Relaxed surfaces of TiW3N4 (Pm-3m)

Miller indices refer to the conventional cell with roughly a = 4.3 Å. A slab's termination, or an adsorbate's site, needn't be the most stable one. Unless it was free, the lattice is the bulk crystal's, which may come from another functional.

A (221) slab with H added as an adsorbate (1 H, 20 N, 5 Ti and 15 W atoms), relaxed in RPBE with the first 22 atoms held:
41
Lattice="6.1439 0 0 3.0719 9.2158 0 0 0 21.9806" pbc="T T F"
N 3.072 0.397 5.642
W 4.659 8.549 6.498
W 7.628 8.549 6.498
N 4.604 6.539 6.768
N 7.684 6.539 6.768
W 3.072 1.834 7.031
Ti 6.144 2.101 7.071
N 6.144 0.05 7.505
W 4.596 4.754 7.586
W 7.692 4.754 7.586
N 1.536 2.56 8.292
N 4.608 2.56 8.292
Ti 3.072 7.168 8.292
W 6.144 7.168 8.292
W 1.536 0.512 9.016
W 4.608 0.512 9.016
N 3.072 5.12 9.016
N 6.144 5.12 9.016
Ti 3.072 3.072 9.74
W 6.144 3.072 9.74
N 4.608 7.68 9.74
N 7.68 7.68 9.74
N 6.135 0.95 10.407
N 3.046 0.972 10.385
W 7.676 5.759 10.632
W 4.272 5.797 10.69
N 4.641 3.792 11.036
N 1.467 3.625 11.066
Ti 6.134 8.096 11.349
W 2.967 8.092 11.471
W 4.57 1.688 11.74
N 5.999 6.17 11.842
N 2.906 6.226 12.329
Ti 6.122 4.133 12.365
W 2.862 4.206 12.351
N 7.632 8.882 12.39
N 4.488 8.822 12.589
N 3.035 2.261 13.099
N 6.033 2.201 13.167
W 1.467 1.272 13.438
H 1.492 0.918 15.117

A (221) slab with H added as an adsorbate (1 H, 20 N, 5 Ti and 15 W atoms), relaxed in RPBE with the first 22 atoms held:
41
Lattice="6.1439 0 0 3.0719 9.2158 0 0 0 21.9806" pbc="T T F"
N 3.072 0.397 5.642
W 4.659 8.549 6.498
W 7.628 8.549 6.498
N 4.604 6.539 6.768
N 7.684 6.539 6.768
W 3.072 1.834 7.031
Ti 6.144 2.101 7.071
N 6.144 0.05 7.505
W 4.596 4.754 7.586
W 7.692 4.754 7.586
N 1.536 2.56 8.292
N 4.608 2.56 8.292
Ti 3.072 7.168 8.292
W 6.144 7.168 8.292
W 1.536 0.512 9.016
W 4.608 0.512 9.016
N 3.072 5.12 9.016
N 6.144 5.12 9.016
Ti 3.072 3.072 9.74
W 6.144 3.072 9.74
N 4.608 7.68 9.74
N 7.68 7.68 9.74
N 3.052 1.034 10.508
N 6.185 1.07 10.48
W 7.789 5.629 10.607
W 4.448 5.574 10.651
N 4.597 3.454 11.146
N 1.517 3.471 11.166
Ti 6.165 7.909 11.256
W 3.02 7.884 11.386
N 6.115 6.091 11.889
W 1.534 1.357 12.22
W 4.515 1.449 12.215
N 3.1 6.147 12.278
W 2.999 4.183 12.441
Ti 6.142 4.153 12.37
N 4.542 8.734 12.436
N 7.72 8.788 12.421
N 6.122 2.015 13.133
N 3.031 2.165 13.23
H 1.643 4.47 13.61

A (221) slab (20 N, 5 Ti and 15 W atoms), relaxed in RPBE with the first 22 atoms held:
40
Lattice="6.1439 0 0 3.0719 9.2158 0 0 0 21.9806" pbc="T T F"
N 3.072 0.397 5.642
W 4.659 8.549 6.498
W 7.628 8.549 6.498
N 4.604 6.539 6.768
N 7.684 6.539 6.768
W 3.072 1.834 7.031
Ti 6.144 2.101 7.071
N 6.144 0.05 7.505
W 4.596 4.754 7.586
W 7.692 4.754 7.586
N 1.536 2.56 8.292
N 4.608 2.56 8.292
Ti 3.072 7.168 8.292
W 6.144 7.168 8.292
W 1.536 0.512 9.016
W 4.608 0.512 9.016
N 3.072 5.12 9.016
N 6.144 5.12 9.016
Ti 3.072 3.072 9.74
W 6.144 3.072 9.74
N 4.608 7.68 9.74
N 7.68 7.68 9.74
N 3.051 0.977 10.384
N 6.14 0.956 10.402
W 7.679 5.762 10.633
W 4.277 5.803 10.689
N 4.635 3.794 11.043
N 1.467 3.631 11.068
Ti 6.13 8.099 11.351
W 2.981 8.096 11.487
W 4.576 1.69 11.741
N 6.004 6.168 11.847
W 2.877 4.207 12.341
N 2.914 6.231 12.326
Ti 6.125 4.126 12.361
N 7.632 8.881 12.389
N 4.489 8.818 12.595
N 3.024 2.254 13.059
N 6.042 2.196 13.16
W 1.469 1.268 13.451

A (221) slab with OH added as an adsorbate (1 H, 20 N, 1 O, 5 Ti and 15 W atoms), relaxed in RPBE with the first 22 atoms held:
42
Lattice="6.1439 0 0 3.0719 9.2158 0 0 0 21.9806" pbc="T T F"
N 3.072 0.397 5.642
W 4.659 8.549 6.498
W 7.628 8.549 6.498
N 4.604 6.539 6.768
N 7.684 6.539 6.768
W 3.072 1.834 7.031
Ti 6.144 2.101 7.071
N 6.144 0.05 7.505
W 4.596 4.754 7.586
W 7.692 4.754 7.586
N 1.536 2.56 8.292
N 4.608 2.56 8.292
Ti 3.072 7.168 8.292
W 6.144 7.168 8.292
W 1.536 0.512 9.016
W 4.608 0.512 9.016
N 3.072 5.12 9.016
N 6.144 5.12 9.016
Ti 3.072 3.072 9.74
W 6.144 3.072 9.74
N 4.608 7.68 9.74
N 7.68 7.68 9.74
N 3.09 1.034 10.51
N 6.155 1.06 10.474
W 4.45 5.601 10.62
W 7.787 5.611 10.637
N 1.55 3.499 11.142
N 4.616 3.41 11.191
Ti 6.125 7.914 11.244
W 3.04 7.893 11.365
N 6.113 6.102 11.894
W 1.504 1.388 12.191
W 4.476 1.392 12.241
N 2.951 6.173 12.296
Ti 6.101 4.185 12.406
N 4.53 8.751 12.423
N 7.702 8.751 12.427
W 3.06 4.234 12.459
N 6.095 1.988 13.12
N 2.987 2.166 13.213
O 4.581 4.524 13.884
H 4.58 5.432 14.231

A (221) slab with OH added as an adsorbate (1 H, 20 N, 1 O, 5 Ti and 15 W atoms), relaxed in RPBE with the first 22 atoms held:
42
Lattice="6.1439 0 0 3.0719 9.2158 0 0 0 21.9806" pbc="T T F"
N 3.072 2.391 6.167
N 6.144 2.178 6.295
Ti 6.144 4.331 7.148
N 4.552 8.959 7.128
N 7.736 8.959 7.128
W 1.605 1.635 7.203
W 4.539 1.635 7.203
W 3.072 4.427 7.193
N 3.072 6.348 7.492
N 6.144 6.277 7.691
N 1.536 3.584 8.292
N 4.608 3.584 8.292
W 3.072 8.192 8.292
Ti 6.144 8.192 8.292
N 3.072 1.024 9.016
N 6.144 1.024 9.016
W 4.608 5.632 9.016
W 7.68 5.632 9.016
Ti 3.072 3.072 9.74
W 6.144 3.072 9.74
N 4.608 7.68 9.74
N 7.68 7.68 9.74
N 6.146 5.159 10.439
W 1.642 0.657 10.54
W 4.501 0.654 10.539
N 3.067 5.12 10.582
N 1.552 2.809 11.222
N 4.592 2.807 11.22
Ti 3.071 7.15 11.233
W 6.143 7.345 11.241
N 6.144 0.039 11.789
W 1.853 4.776 12.227
W 4.292 4.778 12.222
Ti 6.144 2.033 12.369
W 3.073 1.941 12.512
N 4.635 6.682 12.675
N 7.651 6.681 12.674
W 4.638 8.713 13.007
W 7.65 8.714 13.008
O 6.143 4.06 13.349
N 3.071 0.493 13.889
H 6.139 4.159 14.315

A (221) slab with CO added as an adsorbate (1 C, 20 N, 1 O, 5 Ti and 15 W atoms), relaxed in RPBE with the first 22 atoms held:
42
Lattice="6.1439 0 0 3.0719 9.2158 0 0 0 21.9806" pbc="T T F"
N 3.072 0.397 5.642
W 4.659 8.549 6.498
W 7.628 8.549 6.498
N 4.604 6.539 6.768
N 7.684 6.539 6.768
W 3.072 1.834 7.031
Ti 6.144 2.101 7.071
N 6.144 0.05 7.505
W 4.596 4.754 7.586
W 7.692 4.754 7.586
N 1.536 2.56 8.292
N 4.608 2.56 8.292
Ti 3.072 7.168 8.292
W 6.144 7.168 8.292
W 1.536 0.512 9.016
W 4.608 0.512 9.016
N 3.072 5.12 9.016
N 6.144 5.12 9.016
Ti 3.072 3.072 9.74
W 6.144 3.072 9.74
N 4.608 7.68 9.74
N 7.68 7.68 9.74
N 3.069 1.029 10.501
N 6.05 1.071 10.459
W 7.569 5.453 10.624
W 4.819 5.64 10.65
N 1.511 3.299 11.2
N 4.718 3.506 11.204
W 3.287 7.849 11.387
Ti 6.164 7.88 11.363
N 3.064 6.032 11.959
N 6.253 6.097 12.183
W 4.901 1.263 12.3
W 1.905 1.534 12.27
N 4.609 8.811 12.403
W 3.287 4.118 12.529
N 7.861 8.653 12.459
Ti 6.224 4.14 12.56
N 6.353 1.941 13.223
N 3.39 1.994 13.322
C 4.444 4.478 14.067
O 5.36 4.623 14.828

A (221) slab with CO added as an adsorbate (1 C, 20 N, 1 O, 5 Ti and 15 W atoms), relaxed in RPBE with the first 22 atoms held:
42
Lattice="6.1439 0 0 3.0719 9.2158 0 0 0 21.9806" pbc="T T F"
N 3.072 0.397 5.642
W 4.659 8.549 6.498
W 7.628 8.549 6.498
N 4.604 6.539 6.768
N 7.684 6.539 6.768
W 3.072 1.834 7.031
Ti 6.144 2.101 7.071
N 6.144 0.05 7.505
W 4.596 4.754 7.586
W 7.692 4.754 7.586
N 1.536 2.56 8.292
N 4.608 2.56 8.292
Ti 3.072 7.168 8.292
W 6.144 7.168 8.292
W 1.536 0.512 9.016
W 4.608 0.512 9.016
N 3.072 5.12 9.016
N 6.144 5.12 9.016
Ti 3.072 3.072 9.74
W 6.144 3.072 9.74
N 4.608 7.68 9.74
N 7.68 7.68 9.74
N 6.235 1.047 10.446
N 3.072 1.04 10.51
W 4.501 5.45 10.635
W 7.87 5.668 10.603
N 4.648 3.311 11.173
N 1.505 3.563 11.178
Ti 6.187 7.878 11.275
W 2.914 7.878 11.432
N 6.124 6.021 11.856
N 3.154 6.075 12.195
W 1.307 1.254 12.259
W 4.263 1.581 12.275
N 7.684 8.819 12.387
Ti 6.092 4.114 12.48
N 4.501 8.646 12.458
W 2.847 4.118 12.626
N 5.982 1.936 13.178
N 2.768 2.004 13.343
C 1.588 4.451 14.071
O 6.713 4.658 14.688

A (221) slab (20 N, 5 Ti and 15 W atoms), relaxed in RPBE with the first 22 atoms held:
40
Lattice="6.1439 0 0 3.0719 9.2158 0 0 0 21.9806" pbc="T T F"
N 3.072 0.397 5.642
W 4.659 8.549 6.498
W 7.628 8.549 6.498
N 4.604 6.539 6.768
N 7.684 6.539 6.768
W 3.072 1.834 7.031
Ti 6.144 2.101 7.071
N 6.144 0.05 7.505
W 4.596 4.754 7.586
W 7.692 4.754 7.586
N 1.536 2.56 8.292
N 4.608 2.56 8.292
Ti 3.072 7.168 8.292
W 6.144 7.168 8.292
W 1.536 0.512 9.016
W 4.608 0.512 9.016
N 3.072 5.12 9.016
N 6.144 5.12 9.016
Ti 3.072 3.072 9.74
W 6.144 3.072 9.74
N 4.608 7.68 9.74
N 7.68 7.68 9.74
N 3.099 1.051 10.427
N 6.173 1.044 10.489
W 7.467 5.657 10.626
W 4.021 5.635 10.792
N 4.622 3.549 11.004
N 1.334 3.337 11.232
Ti 5.717 8.006 11.502
W 8.762 8.026 11.622
N 5.793 6.126 11.926
W 4.064 1.806 12.18
W 1.017 1.568 12.394
Ti 5.838 4.184 12.409
N 2.666 6.174 12.368
N 7.345 8.889 12.447
W 2.547 4.167 12.538
N 4.228 8.793 12.505
N 5.678 2.157 13.309
N 2.616 2.139 13.359

A (221) slab (24 N, 6 Ti and 18 W atoms), relaxed in RPBE with the first 20 atoms held:
48
Lattice="6.1439 0 0 3.0719 9.2158 0 0 0 23.4288" pbc="T T F"
N 3.072 1.024 10.266
N 6.144 1.024 10.266
W 4.608 5.632 10.266
W 7.68 5.632 10.266
Ti 3.072 3.072 10.99
W 6.144 3.072 10.99
N 4.608 7.68 10.99
N 7.68 7.68 10.99
W 1.536 0.512 11.714
W 4.608 0.512 11.714
N 3.072 5.12 11.714
N 6.144 5.12 11.714
N 1.536 2.56 12.438
N 4.608 2.56 12.438
Ti 3.072 7.168 12.438
W 6.144 7.168 12.438
N 0 0 13.163
N 3.072 0 13.163
W 1.536 4.608 13.163
W 4.608 4.608 13.163
N 6.144 2.286 6.956
N 3.072 2.515 7.019
W 1.553 1.699 7.872
W 4.591 1.699 7.872
N 4.532 9.04 8.263
N 7.755 9.04 8.263
Ti 6.144 4.249 8.437
W 3.072 4.24 8.553
N 3.072 6.22 8.913
N 6.144 6.228 8.994
N 1.474 3.014 9.346
N 4.67 3.014 9.346
Ti 6.144 8.35 9.339
W 3.072 8.368 9.581
Ti 6.144 2.057 13.755
W 3.072 2.127 13.864
N 4.654 6.797 13.894
N 7.633 6.797 13.894
W 4.619 9.086 14.564
W 7.669 9.086 14.564
W 3.072 6.123 15.01
Ti 6.144 6.201 15.144
N 1.521 1.688 15.361
N 4.623 1.688 15.361
W 1.556 3.7 15.69
W 4.587 3.7 15.69
N 3.072 4.699 16.436
N 6.144 4.462 16.504

A (221) slab (24 N, 6 Ti and 18 W atoms), relaxed in RPBE with the first 26 atoms held:
48
Lattice="6.1439 0 0 3.0719 9.2158 0 0 0 23.4288" pbc="T T F"
N 6.144 2.286 5.706
N 3.072 2.515 5.769
W 1.553 1.699 6.622
W 4.591 1.699 6.622
N 4.532 9.04 7.013
N 7.755 9.04 7.013
Ti 6.144 4.249 7.187
W 3.072 4.24 7.303
N 3.072 6.22 7.663
N 6.144 6.228 7.744
N 1.474 3.014 8.096
N 4.67 3.014 8.096
Ti 6.144 8.35 8.089
W 3.072 8.368 8.331
N 3.072 1.024 9.016
N 6.144 1.024 9.016
W 4.608 5.632 9.016
W 7.68 5.632 9.016
Ti 3.072 3.072 9.74
W 6.144 3.072 9.74
N 4.608 7.68 9.74
N 7.68 7.68 9.74
W 1.536 0.512 10.464
W 4.608 0.512 10.464
N 3.072 5.12 10.464
N 6.144 5.12 10.464
N 1.556 2.614 11.134
N 4.588 2.614 11.134
W 6.144 7.488 11.07
Ti 3.072 7.074 11.219
N 3.072 9.158 11.955
W 4.615 4.613 12.062
W 7.672 4.613 12.062
N 6.144 9.089 12.268
Ti 6.144 2.053 12.475
W 3.072 2.153 12.568
N 4.686 6.741 12.582
N 7.602 6.741 12.582
W 4.51 9.066 13.433
W 7.778 9.066 13.433
W 3.072 6.18 13.835
Ti 6.144 6.2 13.921
N 1.512 1.693 14.113
N 4.632 1.693 14.113
W 1.56 3.705 14.482
W 4.584 3.705 14.482
N 3.072 4.73 15.224
N 6.144 4.448 15.308

A (221) slab (24 N, 6 Ti and 18 W atoms), relaxed in RPBE with the first 26 atoms held:
48
Lattice="6.1439 0 0 3.0719 9.2158 0 0 0 23.4288" pbc="T T F"
N 6.144 4.462 5.675
N 3.072 4.699 5.743
W 1.556 3.7 6.488
W 4.587 3.7 6.488
N 1.521 1.688 6.818
N 4.623 1.688 6.818
Ti 6.144 6.201 7.035
W 3.072 6.123 7.168
W 4.619 9.086 7.615
W 7.669 9.086 7.615
W 3.072 2.127 8.315
N 4.654 6.797 8.285
N 7.633 6.797 8.285
Ti 6.144 2.057 8.423
N 0 0 9.016
N 3.072 0 9.016
W 1.536 4.608 9.016
W 4.608 4.608 9.016
N 1.536 2.56 9.74
N 4.608 2.56 9.74
Ti 3.072 7.168 9.74
W 6.144 7.168 9.74
W 1.536 0.512 10.464
W 4.608 0.512 10.464
N 3.072 5.12 10.464
N 6.144 5.12 10.464
N 4.648 7.617 11.165
N 7.64 7.617 11.165
Ti 3.072 3.142 11.363
W 6.144 3.276 11.538
N 3.072 0.926 11.671
N 6.144 1.217 11.659
W 4.628 5.621 12.059
W 7.66 5.621 12.059
W 3.072 8.513 12.447
N 1.493 2.95 13.008
N 4.651 2.95 13.008
Ti 6.144 8.532 13.023
N 3.072 6.233 13.249
N 6.144 6.295 13.244
W 3.072 4.257 13.771
N 4.468 9.155 13.839
N 7.82 9.155 13.839
Ti 6.144 4.297 13.928
W 1.586 1.751 14.518
W 4.558 1.751 14.518
N 3.072 2.696 15.358
N 6.144 2.206 15.454

A (221) slab with H added as an adsorbate (1 H, 24 N, 6 Ti and 18 W atoms), relaxed in RPBE with the first 26 atoms held:
49
Lattice="6.1439 0 0 3.0719 9.2158 0 0 0 23.4288" pbc="T T F"
N 6.144 2.286 5.706
N 3.072 2.515 5.769
W 1.553 1.699 6.622
W 4.591 1.699 6.622
N 4.532 9.04 7.013
N 7.755 9.04 7.013
Ti 6.144 4.249 7.187
W 3.072 4.24 7.303
N 3.072 6.22 7.663
N 6.144 6.228 7.744
N 1.474 3.014 8.096
N 4.67 3.014 8.096
Ti 6.144 8.35 8.089
W 3.072 8.368 8.331
N 3.072 1.024 9.016
N 6.144 1.024 9.016
W 4.608 5.632 9.016
W 7.68 5.632 9.016
Ti 3.072 3.072 9.74
W 6.144 3.072 9.74
N 4.608 7.68 9.74
N 7.68 7.68 9.74
W 1.536 0.512 10.464
W 4.608 0.512 10.464
N 3.072 5.12 10.464
N 6.144 5.12 10.464
N 1.55 2.624 11.159
N 4.593 2.624 11.16
Ti 3.073 7.137 11.181
W 6.142 7.604 11.158
N 6.145 0.028 11.957
N 3.07 0.249 12.046
W 4.617 4.632 12.073
W 7.672 4.632 12.074
Ti 6.144 2.081 12.523
N 4.687 6.808 12.61
N 7.603 6.807 12.608
W 3.071 2.326 12.725
W 4.346 8.861 13.536
W 7.943 8.859 13.535
W 3.072 6.185 13.829
N 1.545 1.647 14.04
N 4.599 1.647 14.037
Ti 6.145 6.203 13.973
W 1.574 3.672 14.537
W 4.57 3.673 14.537
H 6.145 8.201 14.462
N 6.144 4.563 15.251
N 3.072 4.756 15.258

A (221) slab with H added as an adsorbate (1 H, 24 N, 6 Ti and 18 W atoms), relaxed in RPBE with the first 26 atoms held:
49
Lattice="6.1439 0 0 3.0719 9.2158 0 0 0 23.4288" pbc="T T F"
N 6.144 2.286 5.706
N 3.072 2.515 5.769
W 1.553 1.699 6.622
W 4.591 1.699 6.622
N 4.532 9.04 7.013
N 7.755 9.04 7.013
Ti 6.144 4.249 7.187
W 3.072 4.24 7.303
N 3.072 6.22 7.663
N 6.144 6.228 7.744
N 1.474 3.014 8.096
N 4.67 3.014 8.096
Ti 6.144 8.35 8.089
W 3.072 8.368 8.331
N 3.072 1.024 9.016
N 6.144 1.024 9.016
W 4.608 5.632 9.016
W 7.68 5.632 9.016
Ti 3.072 3.072 9.74
W 6.144 3.072 9.74
N 4.608 7.68 9.74
N 7.68 7.68 9.74
W 1.536 0.512 10.464
W 4.608 0.512 10.464
N 3.072 5.12 10.464
N 6.144 5.12 10.464
Ti 3.071 7.252 11.044
N 1.551 2.625 11.116
N 4.592 2.624 11.115
W 6.144 7.461 11.244
W 1.534 4.564 12.039
W 4.611 4.564 12.036
N 3.073 9.14 11.998
W 3.073 1.951 12.446
Ti 6.143 1.986 12.425
N 4.676 6.711 12.562
N 7.613 6.711 12.566
W 4.793 8.878 13.26
W 7.496 8.881 13.26
W 3.074 5.971 13.777
N 1.561 1.607 13.902
N 4.583 1.607 13.905
Ti 6.142 6.189 14.007
H 3.087 7.96 14.282
W 1.566 3.583 14.433
W 4.58 3.582 14.435
N 6.142 8.1 14.556
N 3.074 4.629 15.204
N 6.145 4.273 15.283

A (221) slab with N added as an adsorbate (25 N, 6 Ti and 18 W atoms), relaxed in RPBE with the first 26 atoms held:
49
Lattice="6.1439 0 0 3.0719 9.2158 0 0 0 23.4288" pbc="T T F"
N 6.144 2.286 5.706
N 3.072 2.515 5.769
W 1.553 1.699 6.622
W 4.591 1.699 6.622
N 4.532 9.04 7.013
N 7.755 9.04 7.013
Ti 6.144 4.249 7.187
W 3.072 4.24 7.303
N 3.072 6.22 7.663
N 6.144 6.228 7.744
N 1.474 3.014 8.096
N 4.67 3.014 8.096
Ti 6.144 8.35 8.089
W 3.072 8.368 8.331
N 3.072 1.024 9.016
N 6.144 1.024 9.016
W 4.608 5.632 9.016
W 7.68 5.632 9.016
Ti 3.072 3.072 9.74
W 6.144 3.072 9.74
N 4.608 7.68 9.74
N 7.68 7.68 9.74
W 1.536 0.512 10.464
W 4.608 0.512 10.464
N 3.072 5.12 10.464
N 6.144 5.12 10.464
N 1.547 2.6 11.091
N 4.597 2.6 11.092
Ti 3.072 7.294 11.083
W 6.143 7.502 11.248
W 1.535 4.552 12.015
W 4.609 4.551 12.015
N 3.071 9.175 11.956
W 3.071 1.984 12.435
Ti 6.144 1.989 12.412
N 4.684 6.65 12.521
N 7.602 6.651 12.521
W 4.754 8.9 13.317
W 7.533 8.899 13.318
W 3.072 6.147 13.842
N 1.558 1.641 13.894
N 4.585 1.64 13.893
Ti 6.144 6.169 13.962
W 1.559 3.645 14.417
W 4.584 3.646 14.416
N 3.072 8.019 14.376
N 6.143 8.097 14.53
N 6.144 4.385 15.242
N 3.072 4.646 15.181

A (221) slab with N added as an adsorbate (25 N, 6 Ti and 18 W atoms), relaxed in RPBE with the first 26 atoms held:
49
Lattice="6.1439 0 0 3.0719 9.2158 0 0 0 23.4288" pbc="T T F"
N 6.144 2.286 5.706
N 3.072 2.515 5.769
W 1.553 1.699 6.622
W 4.591 1.699 6.622
N 4.532 9.04 7.013
N 7.755 9.04 7.013
Ti 6.144 4.249 7.187
W 3.072 4.24 7.303
N 3.072 6.22 7.663
N 6.144 6.228 7.744
N 1.474 3.014 8.096
N 4.67 3.014 8.096
Ti 6.144 8.35 8.089
W 3.072 8.368 8.331
N 3.072 1.024 9.016
N 6.144 1.024 9.016
W 4.608 5.632 9.016
W 7.68 5.632 9.016
Ti 3.072 3.072 9.74
W 6.144 3.072 9.74
N 4.608 7.68 9.74
N 7.68 7.68 9.74
W 1.536 0.512 10.464
W 4.608 0.512 10.464
N 3.072 5.12 10.464
N 6.144 5.12 10.464
N 1.54 2.584 11.128
N 4.601 2.617 11.13
Ti 3.074 7.413 11.165
W 6.148 7.498 11.209
W 1.537 4.563 12.041
W 4.577 4.593 12.035
N 8.912 9.134 12.296
N 6.52 9.166 12.351
Ti 6.132 1.997 12.488
W 3.054 2.077 12.53
N 7.598 6.613 12.49
N 4.65 6.742 12.568
W 4.587 8.891 13.214
W 3.034 6.07 13.784
N 1.525 1.646 13.958
Ti 6.145 6.229 13.986
W 7.644 9.038 13.974
N 4.635 1.739 14.18
W 1.539 3.633 14.475
W 4.551 3.735 14.468
N 6.162 8.071 14.695
N 3.001 4.733 15.221
N 6.133 4.397 15.299

A (221) slab (24 N, 6 Ti and 18 W atoms), relaxed in RPBE with the first 26 atoms held:
48
Lattice="6.1439 0 0 3.0719 9.2158 0 0 0 23.4288" pbc="T T F"
N 6.144 2.286 5.706
N 3.072 2.515 5.769
W 1.553 1.699 6.622
W 4.591 1.699 6.622
N 4.532 9.04 7.013
N 7.755 9.04 7.013
Ti 6.144 4.249 7.187
W 3.072 4.24 7.303
N 3.072 6.22 7.663
N 6.144 6.228 7.744
N 1.474 3.014 8.096
N 4.67 3.014 8.096
Ti 6.144 8.35 8.089
W 3.072 8.368 8.331
N 3.072 1.024 9.016
N 6.144 1.024 9.016
W 4.608 5.632 9.016
W 7.68 5.632 9.016
Ti 3.072 3.072 9.74
W 6.144 3.072 9.74
N 4.608 7.68 9.74
N 7.68 7.68 9.74
W 1.536 0.512 10.464
W 4.608 0.512 10.464
N 3.072 5.12 10.464
N 6.144 5.12 10.464
N 1.547 2.625 11.109
N 4.597 2.626 11.108
Ti 3.071 7.253 11.069
W 6.143 7.455 11.245
W 1.525 4.567 12.032
W 4.62 4.567 12.032
N 3.072 9.152 11.985
W 3.073 1.983 12.439
Ti 6.143 1.985 12.431
N 4.669 6.723 12.575
N 7.619 6.723 12.576
W 4.768 8.888 13.256
W 7.517 8.891 13.257
W 3.072 5.975 13.753
N 1.552 1.609 13.901
N 4.591 1.609 13.902
Ti 6.143 6.216 14.003
W 1.563 3.579 14.439
W 4.58 3.58 14.438
N 6.144 8.12 14.529
N 3.071 4.634 15.183
N 6.143 4.273 15.284
